Relaxed surfaces of Bi2IrO6 (P42/mnm)

Miller indices refer to the conventional cell with roughly a = 5.0 Å, c = 10.2 Å. A slab's termination, or an adsorbate's site, needn't be the most stable one. Unless it was free, the lattice is the bulk crystal's, which may come from another functional.

A (211) slab (40 Bi, 20 Ir and 120 O atoms), relaxed in r2SCAN:
180
Lattice="11.1873 0 0 2.2375 20.7396 0 0 0 26.7483" pbc="T T F"
O 9.24 1.991 7.786
O 1.393 8.836 7.794
O 4.765 12.361 7.786
O 8.106 19.205 7.794
O 9.174 4.767 8.334
O 4.699 15.137 8.334
Bi 2.257 4.98 8.362
O 3.447 6.923 8.387
Bi 5.478 10.195 8.362
Bi 8.969 15.35 8.362
O 10.159 17.293 8.387
Bi 12.191 20.565 8.362
O 0.407 3.445 8.63
O 7.119 13.815 8.63
Ir 9.879 3.159 9.078
Ir 2.309 8.187 9.131
Ir 5.404 13.529 9.078
Ir 9.021 18.557 9.131
O 1.114 6.537 9.218
O 3.592 9.775 9.21
O 7.827 16.906 9.218
O 10.305 20.144 9.21
O 3.13 1.604 9.544
O 9.842 11.974 9.544
Bi 9.942 6.438 9.578
O 6.376 8.496 9.577
Bi 5.468 16.808 9.578
O 13.088 18.866 9.577
Bi 6.711 1.235 9.823
O 10.48 1.249 9.837
Bi 2.236 11.605 9.823
O 6.005 11.619 9.837
O 8.395 2.955 10.132
O 3.92 13.325 10.132
O 3.097 4.42 10.184
O 1.215 9.745 10.233
O 9.809 14.79 10.184
O 7.927 20.115 10.233
Bi 10.179 9.769 10.43
Bi 5.705 20.139 10.43
O 5.274 2.813 10.644
Bi 6.8 4.69 10.576
O 10.36 4.65 10.585
O 11.987 13.183 10.644
O 5.885 15.02 10.585
Bi 2.325 15.059 10.576
O 8.031 6.545 10.692
O 3.556 16.915 10.692
O 2.831 7.804 10.915
O 9.544 18.173 10.915
Ir 3.387 2.628 11.065
Ir 10.099 12.998 11.065
O 5.575 6.389 11.328
Ir 6.79 7.989 11.309
O 12.287 16.759 11.328
Ir 2.315 18.359 11.309
O 8.071 9.493 11.439
O 3.596 19.863 11.439
O 1.524 2.612 11.581
O 10.622 7.842 11.571
O 8.236 12.982 11.581
O 6.147 18.212 11.571
O 3.698 0.874 11.941
Bi 11.263 0.896 11.906
O 7.279 1.099 11.876
O 10.41 11.244 11.941
Bi 6.788 11.266 11.906
O 2.804 11.469 11.876
Bi 3.411 5.933 12.006
O 5.595 9.351 12.041
Bi 10.123 16.303 12.006
O 12.308 19.721 12.041
O 7.394 4.082 12.541
O 2.919 14.452 12.541
Bi 11.153 4.24 12.601
Bi 3.327 9.335 12.571
Bi 6.678 14.61 12.601
Bi 10.039 19.704 12.571
O 9.604 2.373 12.721
O 3.728 3.767 12.655
O 1.221 6.073 12.681
O 5.129 12.743 12.721
O 10.44 14.136 12.655
O 7.933 16.442 12.681
O 7.317 7.518 13.112
O 2.842 17.888 13.112
O 1.23 8.999 13.334
O 7.943 19.369 13.334
Ir 7.824 2.287 13.381
O 9.944 5.937 13.388
Ir 11.181 7.47 13.359
Ir 3.349 12.656 13.381
O 5.469 16.307 13.388
Ir 6.706 17.84 13.359
O 3.86 7.407 13.631
O 10.573 17.776 13.631
O 6.029 2.207 14.035
O 9.964 8.855 14.044
O 1.554 12.577 14.035
O 5.489 19.224 14.044
O 0.737 0.838 14.086
O 7.449 11.208 14.086
Bi 4.516 0.328 14.155
O 8.26 0.502 14.221
Bi 7.865 5.605 14.198
Bi 11.228 10.698 14.155
O 3.785 10.872 14.221
Bi 3.39 15.975 14.198
O 5.587 5.596 14.705
Bi 7.767 9.024 14.7
O 12.299 15.966 14.705
Bi 3.292 19.394 14.7
O 0.786 3.704 14.818
Bi 4.388 3.687 14.843
O 7.498 14.074 14.818
Bi 11.1 14.057 14.843
O 8.362 3.466 14.883
O 3.887 13.836 14.883
O 2.959 1.958 15.17
O 11.754 7.074 15.152
O 9.672 12.328 15.17
O 7.279 17.444 15.152
O 3.115 5.465 15.347
O 9.827 15.835 15.347
Ir 4.396 6.96 15.431
O 5.615 8.556 15.394
Ir 11.108 17.33 15.431
O 12.327 18.926 15.394
Ir 1.097 1.947 15.695
Ir 7.809 12.317 15.695
O 8.338 7.172 15.84
O 3.863 17.542 15.84
O 10.387 1.774 16.121
O 3.159 8.405 16.051
O 5.912 12.143 16.121
O 9.872 18.774 16.051
Bi 4.403 10.259 16.179
O 12.044 10.299 16.162
Bi 11.115 20.629 16.179
O 7.569 20.669 16.162
Bi 0.982 5.217 16.295
Bi 7.695 15.587 16.295
O 1.368 0.14 16.549
O 9.942 5.214 16.463
O 8.081 10.51 16.549
O 5.467 15.584 16.463
O 7.293 1.614 16.648
O 2.818 11.983 16.648
O 5.207 3.339 16.898
Bi 8.952 3.344 16.933
Bi 4.477 13.714 16.933
O 11.919 13.709 16.898
O 1.369 2.932 17.217
O 4.832 6.476 17.171
Bi 1.259 8.529 17.2
O 8.082 13.302 17.217
O 11.545 16.846 17.171
Bi 7.972 18.899 17.2
O 7.601 5.188 17.543
O 10.079 8.422 17.508
O 3.127 15.558 17.543
O 5.604 18.791 17.508
Ir 8.882 6.766 17.598
Ir 4.408 17.136 17.598
Ir 5.783 1.434 17.678
Ir 1.308 11.804 17.678
O 4.061 1.144 18.089
O 10.774 11.513 18.089
Bi 5.699 4.784 18.373
O 7.758 8.018 18.386
Bi 8.932 9.967 18.374
O 1.986 10.187 18.446
Bi 12.412 15.153 18.373
O 3.284 18.388 18.386
Bi 4.457 20.336 18.374
O 8.698 20.556 18.446
O 9.848 6.127 18.903
O 5.374 16.496 18.903
O 6.405 2.601 18.971
O 1.93 12.971 18.971

A (102) slab (16 Bi, 8 Ir and 48 O atoms), relaxed in r2SCAN:
72
Lattice="5.0031 0 0 0 14.2355 0 0 0 28.8423" pbc="T T F"
O 2.89 1.153 6.657
Bi 0.339 12.611 7.71
O 2.471 3.524 7.96
Ir 2.144 1.744 8.107
O 0.383 1.898 8.158
O 4.224 6.616 8.43
O 1.213 10.874 8.431
O 1.785 13.866 8.534
Bi 4.873 4.762 8.871
Bi 2.538 7.674 9.265
O 4.014 9.481 9.389
O 4.348 12.28 9.535
O 2.885 1.658 9.77
O 1.52 5.68 10.004
Ir 0.259 10.573 10.127
Bi 2.697 13.573 10.59
O 3.855 4.317 10.769
O 1.314 9.046 10.762
O 1.641 11.714 11.006
Bi 0.117 2.251 11.187
O 3.305 7.004 11.216
O 0.932 0.231 11.74
Ir 2.462 5.284 11.707
O 4.441 10.327 11.928
O 1.571 3.511 12.184
Bi 0.042 8.192 12.371
O 1.115 6.177 12.683
O 3.696 13.063 12.657
Bi 2.589 11.059 12.926
O 4.175 1.582 12.98
O 3.379 4.873 13.431
Ir 0.102 14.054 13.504
O 1.736 9.026 13.621
O 1.018 12.402 13.954
Bi 2.565 2.852 14.111
O 1.467 0.828 14.38
O 3.967 7.713 14.468
Bi 0.064 5.689 14.737
O 3.521 10.374 14.896
O 4.237 13.752 15.227
Ir 2.603 8.724 15.344
O 0.877 3.669 15.417
O 1.672 6.96 15.869
Bi 0.086 11.72 15.926
O 3.616 2.364 16.164
O 1.195 9.715 16.192
Bi 2.545 0.349 16.478
O 4.07 5.03 16.662
O 1.942 12.448 16.92
Ir 4.962 3.258 17.14
O 3.434 8.309 17.109
O 0.802 1.538 17.631
Bi 2.619 6.291 17.661
O 4.142 11.058 17.845
O 1.351 4.224 18.08
O 3.82 13.727 18.083
Bi 0.196 9.2 18.259
Ir 2.762 12.202 18.721
O 4.02 2.86 18.843
O 0.373 6.877 19.08
O 1.845 10.498 19.316
O 1.516 13.299 19.457
Bi 0.036 0.867 19.582
Bi 2.372 3.778 19.976
O 4.283 8.911 20.313
O 1.724 1.924 20.416
O 3.715 11.903 20.418
O 2.875 6.648 20.692
Ir 4.636 6.796 20.743
O 4.958 5.015 20.894
Bi 2.84 10.166 21.139
O 0.38 7.388 22.193

A (102) slab (24 Bi, 12 Ir and 72 O atoms), relaxed in r2SCAN:
108
Lattice="5.0031 0 0 0 14.2355 0 0 0 35.9596" pbc="T T F"
O 2.493 1.172 6.68
Bi 0.295 12.634 7.758
O 2.041 3.613 7.856
Ir 1.781 1.844 8.113
O 0.015 1.932 8.268
O 4.116 6.7 8.437
O 1.278 10.972 8.504
O 1.574 13.988 8.688
Bi 4.851 4.884 8.927
Bi 2.621 7.869 9.394
O 4.208 12.192 9.504
O 4.36 9.287 9.674
O 2.422 1.908 9.824
O 1.429 5.816 10.077
Ir 0.379 10.722 10.237
Bi 2.739 13.777 10.613
O 3.772 4.404 10.776
O 1.667 9.454 11.01
O 1.552 12.058 11.034
Bi 0.151 2.285 11.242
O 3.234 7.063 11.323
Ir 2.416 5.339 11.744
O 1.087 0.408 11.893
O 4.581 10.468 12.045
O 1.532 3.564 12.221
Bi 0.127 8.284 12.301
O 3.806 13.152 12.665
O 1.077 6.226 12.773
Bi 2.553 11.045 12.856
O 4.216 1.625 13.069
O 3.378 4.889 13.421
Ir 0.146 14.104 13.583
O 1.588 9.148 13.732
O 1.127 12.477 14.023
Bi 2.583 2.885 14.142
O 3.951 7.835 14.284
O 1.469 0.897 14.542
Bi 4.991 5.817 14.73
O 3.431 10.448 14.922
Ir 2.584 8.718 15.338
O 4.271 13.664 15.301
O 0.962 3.831 15.397
O 1.704 6.989 15.684
Bi 0.11 11.657 15.857
O 3.729 2.389 16.116
O 1.266 9.642 16.371
Bi 2.586 0.383 16.499
O 4.13 5.033 16.704
O 3.552 8.202 16.984
Ir 0.066 3.351 17.095
O 1.642 12.673 17.183
O 0.99 1.653 17.498
Bi 2.536 6.291 17.661
O 3.915 11.27 17.871
O 1.414 4.302 18.089
Bi 0.034 9.281 18.299
O 3.492 13.919 18.461
O 4.143 2.899 18.777
Ir 2.568 12.221 18.864
O 1.051 7.37 18.976
O 1.629 10.539 19.256
Bi 0.084 0.953 19.46
O 3.767 5.93 19.589
O 1.228 13.183 19.844
Bi 2.612 3.915 20.103
O 4.206 8.583 20.276
Ir 0.082 6.854 20.622
O 3.463 11.741 20.562
O 1.769 1.908 20.659
O 0.93 5.124 21.037
Bi 2.489 9.755 21.23
O 3.971 0.439 21.418
O 1.45 7.737 21.676
Bi 0.082 12.687 21.818
O 3.628 3.095 21.936
O 4.089 6.424 22.227
Ir 2.647 1.468 22.377
O 0.877 10.683 22.538
O 1.714 13.947 22.89
Bi 0.051 4.527 23.103
O 3.579 9.346 23.186
O 1.304 2.42 23.295
Bi 2.628 7.288 23.659
O 4.033 12.008 23.739
O 2.08 5.104 23.915
O 3.588 0.928 24.066
Ir 4.918 10.233 24.215
O 0.732 8.509 24.637
Bi 2.652 13.287 24.717
O 4.054 3.513 24.926
O 4.169 6.117 24.949
O 1.27 11.168 25.184
Bi 0.238 1.795 25.346
Ir 2.881 4.85 25.722
O 3.93 9.756 25.882
O 4.922 13.663 26.135
O 1.859 6.285 26.285
O 1.706 3.38 26.456
Bi 0.12 7.703 26.565
Bi 2.349 10.687 27.032
O 4.075 1.583 27.272
O 3.779 4.6 27.455
O 1.614 8.872 27.523
O 2.515 13.639 27.691
Ir 4.281 13.728 27.847
O 4.542 11.959 28.105
Bi 2.797 2.938 28.202
O 4.993 0.165 29.28

A (110) slab (24 Bi, 12 Ir and 72 O atoms), relaxed in r2SCAN:
108
Lattice="10.1255 0 0 0 14.1509 0 0 0 25.367" pbc="T T F"
O 0 3.734 7.58
O 0 10.808 7.58
O 3.693 6.924 7.886
O 6.432 6.924 7.886
O 3.694 14 7.885
O 6.432 14 7.885
Bi 1.696 0.008 9.144
Bi 8.43 0.008 9.144
Bi 1.696 7.083 9.144
Ir 5.063 7.055 9.115
Bi 8.43 7.083 9.144
Ir 5.063 14.131 9.114
O 5.063 1.816 9.311
Ir 0 3.58 9.338
Bi 3.313 3.577 9.251
Bi 6.812 3.577 9.251
O 5.063 8.891 9.311
Ir 0 10.655 9.338
Bi 3.313 10.652 9.251
Bi 6.812 10.652 9.251
O 1.555 2.299 9.373
O 8.571 2.299 9.373
O 1.555 9.374 9.373
O 8.571 9.374 9.373
O 1.563 4.832 9.578
O 8.562 4.832 9.578
O 5.063 5.276 9.597
O 1.563 11.908 9.577
O 8.562 11.908 9.577
O 5.063 12.352 9.596
O 3.362 0.091 10.407
O 6.764 0.091 10.407
O 3.362 7.166 10.407
O 6.764 7.166 10.407
O 0 0.046 10.737
O 0 7.121 10.737
O 0 3.429 11.292
O 0 10.505 11.292
O 3.573 3.462 11.362
O 6.553 3.462 11.362
O 3.573 10.538 11.362
O 6.553 10.538 11.362
O 1.471 5.795 12.643
O 8.655 5.795 12.643
O 1.47 12.871 12.643
O 8.655 12.871 12.643
Ir 0 0.009 12.685
O 1.52 1.276 12.658
O 8.605 1.276 12.658
O 5.063 1.562 12.676
Bi 1.684 3.522 12.685
Ir 5.063 3.476 12.687
Bi 8.441 3.522 12.685
O 5.063 5.376 12.688
Ir 0 7.085 12.685
Bi 3.325 7.056 12.69
Bi 6.801 7.056 12.69
O 1.521 8.352 12.658
O 8.605 8.352 12.658
O 5.063 8.637 12.677
Bi 1.684 10.597 12.685
Ir 5.063 10.552 12.687
Bi 8.441 10.597 12.685
O 5.063 12.452 12.688
Bi 3.325 14.131 12.69
Bi 6.801 14.131 12.69
O 3.577 3.448 14.007
O 6.548 3.448 14.007
O 3.577 10.523 14.007
O 6.548 10.523 14.007
O 0 3.416 14.091
O 0 10.491 14.091
O 0 0.038 14.566
O 0 7.113 14.566
O 3.344 0.102 14.959
O 6.781 0.102 14.959
O 3.344 7.178 14.959
O 6.782 7.178 14.959
O 5.063 5.285 15.741
O 5.063 12.36 15.74
O 1.565 4.834 15.783
O 8.56 4.834 15.783
O 1.565 11.909 15.782
O 8.56 11.909 15.782
O 1.558 2.298 16.022
O 8.567 2.298 16.022
Ir 0 3.582 16.033
O 1.558 9.373 16.023
O 8.567 9.373 16.023
Ir 0 10.657 16.033
O 5.063 1.809 16.061
Bi 3.311 3.576 16.117
Bi 6.815 3.576 16.117
O 5.063 8.884 16.06
Bi 3.31 10.652 16.117
Bi 6.815 10.652 16.117
Ir 5.063 7.053 16.213
Ir 5.063 14.129 16.213
Bi 1.733 7.072 16.302
Bi 8.392 7.072 16.302
Bi 1.733 14.148 16.301
Bi 8.392 14.148 16.301
O 3.668 6.906 17.46
O 6.458 6.906 17.46
O 3.668 13.982 17.46
O 6.458 13.982 17.46
O 0 3.758 17.789
O 0 10.835 17.789

A (101) slab (24 Bi, 12 Ir and 72 O atoms), relaxed in r2SCAN:
108
Lattice="10.0062 0 0 0 11.2941 0 0 0 26.411" pbc="T T F"
Bi 2.502 0.379 7.265
Bi 7.506 0.379 7.266
O 1.578 2.485 7.251
O 6.581 2.485 7.252
Bi 0 6.026 7.265
Bi 5.002 6.026 7.266
O 0.924 8.132 7.251
O 5.927 8.132 7.252
O 3.929 4.007 7.811
O 8.932 4.008 7.811
O 3.576 9.655 7.811
O 8.579 9.654 7.811
O 1.629 5.26 8.339
O 6.631 5.26 8.34
O 0.873 10.907 8.339
O 5.877 10.907 8.34
Ir 2.431 3.4 8.625
Ir 7.434 3.401 8.626
Ir 0.071 9.047 8.625
Ir 5.074 9.048 8.626
O 3.209 1.54 8.902
O 8.213 1.54 8.902
O 4.294 7.187 8.902
O 9.298 7.187 8.902
O 1.218 3.033 9.95
O 6.222 3.032 9.951
O 1.283 8.68 9.95
O 6.286 8.679 9.951
Bi 0.07 0.83 10.199
Bi 5.073 0.83 10.198
Bi 2.432 6.477 10.199
Bi 7.435 6.477 10.198
O 3.312 4.534 10.26
O 8.316 4.534 10.26
O 4.192 10.182 10.26
O 9.195 10.181 10.26
O 1.53 0.211 11.827
O 6.533 0.211 11.827
Bi 4.831 3.9 11.754
Bi 9.834 3.9 11.754
O 0.971 5.858 11.827
O 5.975 5.858 11.827
Bi 2.674 9.547 11.754
Bi 7.677 9.547 11.754
O 3.807 1.764 11.88
O 8.81 1.763 11.88
O 3.697 7.411 11.88
O 8.701 7.411 11.88
O 1.591 2.951 13.006
O 6.594 2.951 13.006
O 0.91 8.598 13.006
O 5.913 8.598 13.006
Ir 2.521 1.237 13.197
Ir 7.524 1.237 13.197
Ir 4.983 6.884 13.197
Ir 9.986 6.884 13.197
O 4.037 5.169 13.386
O 9.04 5.169 13.386
O 3.468 10.816 13.386
O 8.471 10.816 13.386
O 1.246 0.684 14.508
O 6.249 0.684 14.508
O 1.256 6.331 14.508
O 6.259 6.331 14.508
O 3.521 2.264 14.558
O 8.524 2.264 14.557
O 3.984 7.911 14.557
O 8.987 7.911 14.558
Bi 2.36 4.199 14.688
Bi 7.362 4.199 14.688
Bi 0.142 9.846 14.688
Bi 5.145 9.846 14.688
Bi 4.956 1.599 16.207
Bi 9.959 1.599 16.206
O 0.862 3.525 16.203
O 5.865 3.525 16.203
Bi 2.548 7.246 16.206
Bi 7.551 7.246 16.207
O 1.64 9.172 16.203
O 6.642 9.172 16.203
O 3.837 5.136 16.371
O 8.84 5.136 16.371
O 3.668 10.783 16.371
O 8.671 10.783 16.371
O 1.691 0.83 17.618
O 6.694 0.83 17.619
O 0.811 6.477 17.618
O 5.814 6.477 17.619
Ir 4.91 4.656 17.778
Ir 9.913 4.656 17.778
Ir 2.595 10.303 17.778
Ir 7.598 10.303 17.778
O 3.981 2.848 17.911
O 8.984 2.848 17.911
O 3.523 8.495 17.911
O 8.527 8.496 17.911
O 1.289 3.96 18.721
O 6.292 3.959 18.721
O 1.213 9.607 18.721
O 6.216 9.606 18.721
O 3.98 5.602 19.088
O 8.983 5.603 19.087
O 3.524 11.25 19.087
O 8.528 11.25 19.088
Bi 2.528 2.01 19.168
Bi 7.531 2.01 19.169
Bi 4.977 7.657 19.169
Bi 9.98 7.657 19.168

A (001) slab (16 Bi, 8 Ir and 48 O atoms), relaxed in r2SCAN:
72
Lattice="5.0031 0 0 0 10.0062 0 0 0 33.0465" pbc="T T F"
Bi 4.991 0.01 7.315
Bi 4.991 5.013 7.315
O 1.57 1.558 7.528
O 3.43 3.437 7.524
O 1.57 6.561 7.528
O 3.43 8.44 7.524
Ir 2.497 2.506 8.844
Ir 2.497 7.509 8.844
O 3.924 1.093 8.866
O 1.071 3.91 8.85
O 3.924 6.096 8.866
O 1.071 8.913 8.85
O 1.612 1.577 10.36
O 3.367 3.438 10.351
O 1.612 6.58 10.36
O 3.367 8.441 10.351
Bi 0.004 4.998 10.645
Bi 0.004 10.001 10.645
Bi 2.504 2.496 12.258
Bi 2.504 7.499 12.258
O 4.121 0.922 12.5
O 0.891 4.068 12.502
O 4.121 5.925 12.5
O 0.891 9.071 12.502
O 1.383 1.333 13.983
O 3.638 3.666 13.985
Ir 0.005 4.998 14.007
O 1.383 6.336 13.983
O 3.638 8.669 13.985
Ir 0.005 10.001 14.007
O 4.126 0.921 15.506
O 0.889 4.079 15.507
O 4.126 5.925 15.506
O 0.889 9.082 15.507
Bi 2.504 2.499 15.67
Bi 2.504 7.502 15.67
Bi 0.003 0.002 17.376
Bi 0.003 5.005 17.376
O 1.624 1.58 17.54
O 3.39 3.426 17.539
O 1.624 6.583 17.54
O 3.39 8.429 17.539
Ir 2.506 2.507 19.039
Ir 2.506 7.51 19.039
O 3.884 1.168 19.064
O 1.137 3.839 19.061
O 3.884 6.171 19.064
O 1.137 8.842 19.061
O 1.619 1.579 20.546
O 3.393 3.436 20.544
O 1.619 6.582 20.546
O 3.393 8.44 20.544
Bi 0.002 0.005 20.788
Bi 0.002 5.008 20.788
Bi 2.506 2.507 22.401
Bi 2.506 7.51 22.401
O 4.114 0.925 22.687
O 0.865 4.066 22.695
O 4.114 5.928 22.687
O 0.865 9.069 22.695
O 1.422 1.408 24.181
O 3.572 3.595 24.196
Ir 4.998 4.999 24.202
O 1.422 6.411 24.181
O 3.572 8.598 24.196
Ir 4.998 10.002 24.202
O 4.072 0.944 25.518
O 0.929 4.068 25.523
O 4.072 5.947 25.518
O 0.929 9.071 25.523
Bi 2.49 2.491 25.732
Bi 2.49 7.494 25.732

A (103) slab (32 Bi, 16 Ir and 96 O atoms), relaxed in r2SCAN with the first 64 atoms held:
144
Lattice="10.0062 0 0 0 18.1054 0 0 0 26.3703" pbc="T T F"
O 3.406 4.826 11.04
O 8.409 4.826 11.04
O 3.856 7.543 11.029
O 8.859 7.543 11.029
O 4.099 13.878 11.04
O 9.102 13.878 11.04
O 3.648 16.596 11.029
O 8.652 16.596 11.029
Bi 2.502 0.392 11.796
Bi 7.505 0.392 11.796
Bi 0 3.396 11.777
Bi 5.003 3.396 11.777
Ir 2.502 6.42 11.786
Ir 7.505 6.42 11.786
Bi 0 9.444 11.796
Bi 5.003 9.444 11.796
Bi 2.502 12.449 11.777
Bi 7.505 12.449 11.777
Ir 0 15.473 11.786
Ir 5.003 15.473 11.786
O 1.147 5.297 12.544
O 6.15 5.297 12.544
O 1.597 8.015 12.533
O 6.6 8.015 12.533
O 1.355 14.35 12.544
O 6.358 14.35 12.544
O 0.904 17.068 12.533
O 5.908 17.068 12.533
O 1.597 2.178 12.826
O 6.6 2.178 12.826
O 0.904 11.231 12.826
O 5.908 11.231 12.826
O 3.406 6.515 13.544
O 8.409 6.515 13.544
O 4.099 15.568 13.544
O 9.102 15.568 13.544
O 3.406 0.678 13.838
O 8.409 0.678 13.838
O 3.856 3.396 13.827
O 8.859 3.396 13.827
O 4.099 9.731 13.838
O 9.102 9.731 13.838
O 3.648 12.449 13.827
O 8.652 12.449 13.827
Ir 2.502 2.273 14.584
Ir 7.505 2.273 14.584
Bi 0 5.297 14.594
Bi 5.003 5.297 14.594
Bi 2.502 8.302 14.575
Bi 7.505 8.302 14.575
Ir 0 11.326 14.584
Ir 5.003 11.326 14.584
Bi 2.502 14.35 14.594
Bi 7.505 14.35 14.594
Bi 0 17.354 14.575
Bi 5.003 17.354 14.575
O 1.147 1.15 15.342
O 6.15 1.15 15.342
O 1.597 3.867 15.331
O 6.6 3.867 15.331
O 1.355 10.203 15.342
O 6.358 10.203 15.342
O 0.904 12.92 15.331
O 5.908 12.92 15.331
O 1.475 1.927 7.834
O 6.478 1.927 7.834
O 1.026 10.98 7.834
O 6.03 10.979 7.834
O 4.207 0.318 8.354
O 9.21 0.318 8.354
O 3.297 9.371 8.354
O 8.301 9.371 8.354
O 4.481 3.167 8.997
O 9.485 3.167 8.997
O 3.023 12.22 8.997
O 8.026 12.219 8.997
Bi 2.548 4.004 9.101
Bi 7.551 4.004 9.101
Bi 4.957 13.057 9.101
Bi 9.96 13.057 9.101
Ir 0.356 1.428 9.156
Ir 5.359 1.428 9.156
Bi 4.914 7.258 9.188
Bi 9.917 7.259 9.188
Ir 2.145 10.481 9.156
Ir 7.148 10.481 9.156
Bi 2.591 16.311 9.188
Bi 7.594 16.311 9.188
O 0.953 8.961 9.718
O 5.956 8.961 9.718
O 1.549 18.014 9.718
O 6.552 18.013 9.718
O 1.537 6.206 10.013
O 6.54 6.206 10.013
O 0.965 15.258 10.013
O 5.968 15.258 10.013
O 1.67 2.553 10.311
O 6.673 2.552 10.311
O 0.832 11.605 10.311
O 5.835 11.605 10.311
O 4.501 1.306 10.917
O 9.504 1.307 10.917
O 3.004 10.359 10.917
O 8.007 10.359 10.917
O 0.372 7.421 15.48
O 5.375 7.421 15.48
O 2.13 16.473 15.48
O 7.133 16.473 15.48
O 3.299 6.125 16.044
O 8.302 6.125 16.044
O 4.206 15.177 16.044
O 9.209 15.178 16.044
O 3.456 2.491 16.366
O 8.459 2.492 16.366
O 4.048 11.544 16.366
O 9.051 11.544 16.366
O 3.409 8.79 16.722
O 8.412 8.79 16.722
O 4.096 17.843 16.722
O 9.099 17.843 16.722
Bi 0.097 1.481 17.173
Bi 5.1 1.48 17.173
Ir 4.613 7.273 17.235
Ir 9.616 7.273 17.235
Bi 2.404 10.533 17.173
Bi 7.407 10.533 17.173
Ir 2.892 16.326 17.235
Ir 7.895 16.326 17.235
Bi 2.436 4.687 17.272
Bi 7.439 4.687 17.272
Bi 0.066 13.74 17.272
Bi 5.069 13.74 17.272
O 0.501 5.536 17.377
O 5.504 5.536 17.376
O 2.001 14.589 17.377
O 7.004 14.589 17.376
O 0.784 8.328 18.035
O 5.787 8.328 18.034
O 1.718 17.381 18.035
O 6.721 17.38 18.034
O 3.449 6.721 18.479
O 8.452 6.722 18.479
O 4.056 15.774 18.479
O 9.059 15.774 18.479

A (104) slab (24 Bi, 12 Ir and 72 O atoms, net moment 2.7 μB), relaxed in r2SCAN with the first 46 atoms held:
108
Lattice="5.0031 0 0 0 22.4281 0 0 0 28.7621" pbc="T T F"
Ir 0 22.321 11.558
O 3.406 14.828 11.747
Bi 2.502 19.322 11.944
O 0.904 4.232 12.06
O 3.856 12.13 12.075
O 1.355 1.102 12.169
O 3.406 9 12.184
Bi 0 16.338 12.3
O 0.904 20.832 12.497
Ir 2.502 13.339 12.687
O 4.099 5.846 12.877
Bi 0 10.34 13.074
O 3.648 3.148 13.205
O 1.597 17.678 13.189
O 4.099 0.018 13.314
O 1.147 14.548 13.299
Bi 2.502 7.356 13.43
O 1.597 11.85 13.627
Ir 0 4.357 13.816
O 3.406 19.292 14.006
Bi 2.502 1.358 14.203
O 0.904 8.696 14.319
O 3.856 16.594 14.334
O 1.355 5.566 14.428
O 3.406 13.464 14.443
Bi 0 20.802 14.559
O 0.904 2.868 14.756
Ir 2.502 17.803 14.946
O 4.099 10.31 15.136
Bi 0 14.804 15.332
O 1.597 22.142 15.448
O 3.648 7.613 15.463
O 4.099 4.482 15.573
O 1.147 19.012 15.557
Bi 2.502 11.82 15.688
O 1.597 16.314 15.885
Ir 0 8.821 16.075
O 3.406 1.328 16.265
Bi 2.502 5.822 16.462
O 0.904 13.16 16.578
O 3.856 21.059 16.593
O 1.355 10.03 16.687
O 3.406 17.928 16.702
Bi 0 2.838 16.818
O 0.904 7.332 17.015
Ir 2.502 22.267 17.204
O 2.388 5.595 6.849
O 3.424 0.095 7.982
O 3.365 3.19 7.962
Bi 4.945 7.841 8.01
O 4.304 17.112 8.016
Ir 2.295 4.577 8.236
Bi 0.063 1.302 8.557
O 0.712 5.962 8.642
O 1.581 8.798 8.747
O 4.762 19.664 8.722
O 3.759 13.334 8.948
Bi 2.776 20.839 8.915
O 1.075 3.475 9.349
Ir 0.098 17.903 9.333
O 1.859 18.171 9.359
O 3.477 10.263 9.631
Bi 2.633 14.873 9.733
O 3.865 7.633 9.805
O 0.979 22.169 9.836
O 2.928 4.893 10.045
Bi 4.865 11.939 10.007
O 0.402 16.082 10.129
O 4.211 1.411 10.535
Ir 2.474 8.926 10.48
Bi 0 5.838 10.736
O 1.572 13.338 10.921
O 3.597 21.148 10.939
O 4.385 18.249 11.004
Bi 2.393 2.934 11.128
O 1.179 10.101 11.122
O 1.551 7.396 11.347
O 4.053 14.764 17.415
O 3.681 12.06 17.641
Bi 4.894 19.227 17.634
O 1.095 1.012 17.823
O 1.883 3.911 17.758
O 4.074 8.823 17.841
Bi 2.502 16.322 18.026
O 1.709 20.75 18.227
Ir 4.975 13.234 18.282
O 2.903 6.079 18.633
O 0.427 17.268 18.717
Bi 2.363 10.221 18.755
O 3.481 22.419 18.926
Bi 0.132 7.287 19.029
O 1.363 14.527 18.957
O 0.976 11.897 19.131
O 4.361 3.99 19.403
Ir 2.599 4.257 19.429
O 3.577 18.685 19.413
Bi 0.275 1.321 19.847
O 1.257 8.826 19.814
O 2.26 2.496 20.04
O 4.083 13.362 20.015
O 3.213 16.198 20.12
Bi 2.564 20.858 20.205
Ir 4.797 17.584 20.526
O 1.803 5.048 20.746
Bi 2.444 14.319 20.752
O 0.863 18.97 20.8
O 0.922 22.066 20.78
O 4.889 16.566 21.913
